Relaxed structures: Ni2In3 with Al on 2 of 12 In sites

The cell and atoms relaxed within their starting symmetry. The learned potential PET-MAD chose the sites of any additives.

The crystal (AlIn5Ni4), relaxed in r2SCAN:
{"group": "C2/m", "cell": {"a": 12.96, "b": 4.269, "c": 7.446, "beta": 124.99}, "sites": [["Al", "2a", 0, 0, 0], ["In", "2d", 0, 0.5, 0.5], ["In", "4i", 0.1741, 0, 0.8473], ["In", "4i", 0.178, 0.5, 0.3377], ["Ni", "4i", 0.0663, 0.5, 0.9089], ["Ni", "4i", 0.0691, 0, 0.3875]]}
